Relaxed structures from a DFT study of the aqueous cleavage of the Si-Si bond of Si(SiH3)(PH2)(OH)-SiH3 (a cluster model of silicon with phosphorus) by water; 3 further explicit waters

They can include metastable forms and fragments. Learned potentials proposed many of the starting structures.

The reactants' complex (17 H, 5 O, 1 P and 3 Si atoms, singlet), relaxed in B3LYP-D4 in a continuum of water:
26
pbc="F F F"
O -0.125 1.213 0.237
Si -0.602 0.407 -1.145
Si -2.89 0.755 -1.556
P -0.185 -1.822 -0.889
Si 0.763 1.187 -2.888
O 0.448 -1.586 3.265
O -1.248 0.376 2.476
O 2.556 1.151 0.867
O 2.445 -1.55 1.39
H -0.569 0.932 1.093
H -3.212 2.196 -1.746
H -3.686 0.244 -0.407
H -3.297 0.014 -2.779
H -0.615 -2.173 -2.198
H -1.414 -2.15 -0.254
H 2.192 0.88 -2.609
H 0.618 2.659 -3.046
H 0.372 0.529 -4.163
H 2.555 -0.588 1.183
H 0.841 -1.423 4.136
H -0.658 -0.357 2.795
H -2.103 -0.044 2.295
H 3.05 1.371 0.063
H 1.606 1.254 0.619
H 1.945 -1.898 0.63
H 1.211 -1.577 2.63

The products' complex (17 H, 5 O, 1 P and 3 Si atoms, singlet), relaxed in B3LYP-D4 in a continuum of water:
26
pbc="F F F"
O -0.007 0.12 1.282
Si 1.281 0.694 0.426
Si 1.791 2.829 1.246
P 0.718 0.667 -1.779
Si -2.898 1.374 0.245
O -1.269 -2.087 -2.205
O 2.041 -2.872 0.189
O -0.667 -2.375 0.433
O 2.616 -0.259 0.604
H -3.094 0.721 1.561
H 2.111 2.8 2.699
H 2.963 3.381 0.516
H 0.634 3.738 1.033
H 1.925 1.245 -2.252
H -0.026 1.876 -1.773
H -4.199 1.929 -0.212
H -2.427 0.383 -0.749
H -1.921 2.481 0.364
H -1.295 -2.941 0.908
H -2.171 -1.771 -2.375
H 1.064 -2.843 0.327
H -0.704 -1.299 -2.344
H -0.989 -2.327 -0.504
H -0.352 -0.775 1.026
H 2.495 -1.235 0.446
H 2.38 -3.452 0.888

An intermediate (17 H, 5 O, 1 P and 3 Si atoms, singlet), relaxed in B3LYP-D4 in a continuum of water:
26
pbc="F F F"
O -0.336 1.374 -0.658
Si 0.579 0.507 0.541
Si 1.867 1.633 2.169
P 0.551 -1.792 0.468
Si 2.552 0.439 -1.013
O -2.398 0.194 -1.644
O -3.387 -0.066 0.67
O -1.449 -2.141 -2.202
O -0.946 0.528 1.496
H 0.191 1.719 -1.392
H 1.246 1.782 3.52
H 3.177 0.95 2.37
H 2.184 3.016 1.699
H 0.264 -2.14 1.813
H 1.935 -2.096 0.507
H 3.828 0.026 -0.344
H 2.402 -0.543 -2.141
H 2.901 1.723 -1.716
H -2.047 -0.723 -1.934
H -1.575 0.709 -1.314
H -3.591 -0.983 0.912
H -2.929 0.034 -0.767
H -0.914 -2.168 -3.012
H -0.804 -2.247 -1.466
H -0.821 0.142 2.375
H -2.481 0.124 1.063
